Relaxed structures from a DFT study of these cases:
- cleavage on the (111) plane of NbC (Fm-3m)
- the (111) surface of NbC (Fm-3m)

They can include metastable forms, forms that only their symmetry keeps from distorting, and reference structures, such as a clean host or a free molecule. Many lattices were held, and may come from another functional. Learned potentials proposed many of the starting structures, and made any amorphous part.

A slab (6 C and 6 Nb atoms), relaxed in r2SCAN with the first 4 atoms held:
12
Lattice="3.1694 0 0 1.5847 2.7447 0 0 0 26.7" pbc="T T F"
Nb 3.169 0 11.426
C 3.169 1.83 12.719
Nb 1.584 0.915 14.013
C 3.169 0 15.307
Nb 1.584 0.915 6.363
C 3.169 0 7.456
Nb 3.169 1.83 8.805
C 1.584 0.915 10.114
Nb 3.169 1.83 16.655
C 1.584 0.915 17.823
Nb 3.169 0 19.321
C 3.169 1.83 20.28

A slab (24 C and 24 Nb atoms), relaxed in r2SCAN with the first 16 atoms held:
48
Lattice="6.3387 0 0 3.1694 5.4895 0 0 0 26.7" pbc="T T F"
Nb 0 0 11.426
Nb 3.169 0 11.426
Nb 1.585 2.745 11.426
Nb 4.754 2.745 11.426
C 3.169 1.83 12.719
C 6.339 1.83 12.719
C 4.754 4.575 12.719
C 7.923 4.575 12.719
Nb 1.585 0.915 14.013
Nb 4.754 0.915 14.013
Nb 3.169 3.66 14.013
Nb 6.339 3.66 14.013
C 0 0 15.307
C 3.169 0 15.307
C 1.585 2.745 15.307
C 4.754 2.745 15.307
Nb 1.585 0.915 6.37
Nb 4.754 0.915 6.37
Nb 3.169 3.66 6.37
Nb 6.339 3.66 6.37
C 0 0 7.462
C 3.169 0 7.462
C 1.585 2.745 7.462
C 4.754 2.745 7.462
Nb 3.169 1.83 8.811
Nb 6.339 1.83 8.811
Nb 4.754 4.575 8.811
Nb 7.923 4.575 8.811
C 1.585 0.915 10.118
C 4.754 0.915 10.118
C 3.169 3.66 10.118
C 6.339 3.66 10.118
Nb 3.169 1.83 16.651
Nb 6.339 1.83 16.651
Nb 4.754 4.575 16.651
Nb 7.923 4.575 16.651
C 1.585 0.915 17.823
C 4.754 0.915 17.823
C 3.169 3.66 17.823
C 6.339 3.66 17.823
Nb 0 0 19.314
Nb 3.169 0 19.314
Nb 1.585 2.745 19.314
Nb 4.754 2.745 19.314
C 3.169 1.83 20.28
C 6.339 1.83 20.28
C 4.754 4.575 20.28
C 7.923 4.575 20.28

A slab (24 C and 24 Nb atoms), relaxed in r2SCAN with the first 16 atoms held:
48
Lattice="6.3387 0 0 3.1694 5.4895 0 0 0 29.3" pbc="T T F"
C 3.169 1.83 12.719
C 6.339 1.83 12.719
C 4.754 4.574 12.719
C 7.923 4.574 12.719
Nb 1.585 0.915 14.013
Nb 4.754 0.915 14.013
Nb 3.169 3.659 14.013
Nb 6.339 3.659 14.013
C 0 0 15.307
C 3.169 0 15.307
C 1.585 2.744 15.307
C 4.754 2.744 15.307
Nb 3.169 1.83 16.601
Nb 6.339 1.83 16.601
Nb 4.754 4.574 16.601
Nb 7.923 4.574 16.601
Nb 1.585 0.915 6.61
C 0.094 0.054 7.584
C 3.075 0.054 7.584
C 1.585 2.636 7.584
Nb 7.923 4.574 8.723
Nb 3.149 1.818 8.944
Nb 6.358 1.818 8.944
Nb 4.754 4.597 8.944
C 1.585 0.915 10.13
C 4.754 0.896 10.11
C 3.153 3.669 10.11
C 6.355 3.669 10.11
Nb 7.923 2.778 11.407
Nb 6.368 5.472 11.407
Nb 9.479 5.472 11.407
Nb 4.754 2.744 11.453
C 1.585 0.915 17.901
C 4.754 0.896 17.889
C 3.153 3.668 17.889
C 6.354 3.668 17.889
Nb 4.754 2.744 19.041
Nb 7.923 2.761 19.214
Nb 6.353 5.481 19.214
Nb 9.494 5.481 19.214
C 3.213 1.855 20.503
C 6.295 1.855 20.503
C 4.754 4.524 20.503
C 7.923 4.574 20.572
Nb 4.754 1.04 21.612
Nb 3.278 3.597 21.612
Nb 6.23 3.597 21.612
C 4.754 2.744 22.793

A slab (24 C and 24 Nb atoms), relaxed in r2SCAN with the first 16 atoms held:
48
Lattice="6.3387 0 0 3.1694 5.4895 0 0 0 26.7" pbc="T T F"
Nb 3.168 0 11.426
Nb 6.337 0 11.426
Nb 4.753 2.745 11.426
Nb 7.922 2.745 11.426
C 3.168 1.83 12.719
C 6.337 1.83 12.719
C 4.753 4.575 12.719
C 7.922 4.575 12.719
Nb 1.583 0.915 14.013
Nb 4.753 0.915 14.013
Nb 3.168 3.66 14.013
Nb 6.337 3.66 14.013
C 3.168 0 15.307
C 6.337 0 15.307
C 4.753 2.745 15.307
C 7.922 2.745 15.307
Nb 1.583 0.911 6.36
Nb 4.752 0.911 6.36
Nb 3.168 3.655 6.357
Nb 6.337 3.656 6.358
C 1.584 2.742 7.46
C 4.752 2.742 7.46
C 3.168 5.482 7.46
C 6.337 5.484 7.46
Nb 3.168 1.825 8.802
Nb 6.337 1.826 8.801
Nb 4.752 4.57 8.799
Nb 7.923 4.57 8.799
C 1.583 0.914 10.112
C 4.753 0.914 10.112
C 3.168 3.655 10.113
C 6.337 3.655 10.113
Nb 3.168 1.811 16.637
Nb 6.337 1.823 16.587
Nb 4.752 4.601 16.626
Nb 7.923 4.601 16.626
C 1.576 0.925 17.903
C 4.76 0.925 17.903
C 3.168 3.65 17.933
C 6.337 3.676 17.911
Nb 4.776 2.758 19.067
Nb 7.899 2.758 19.067
Nb 3.168 5.452 19.141
Nb 6.337 5.342 19.235
C 4.883 4.648 20.546
C 7.791 4.648 20.546
C 2.484 3.879 20.862
C 3.852 3.879 20.862
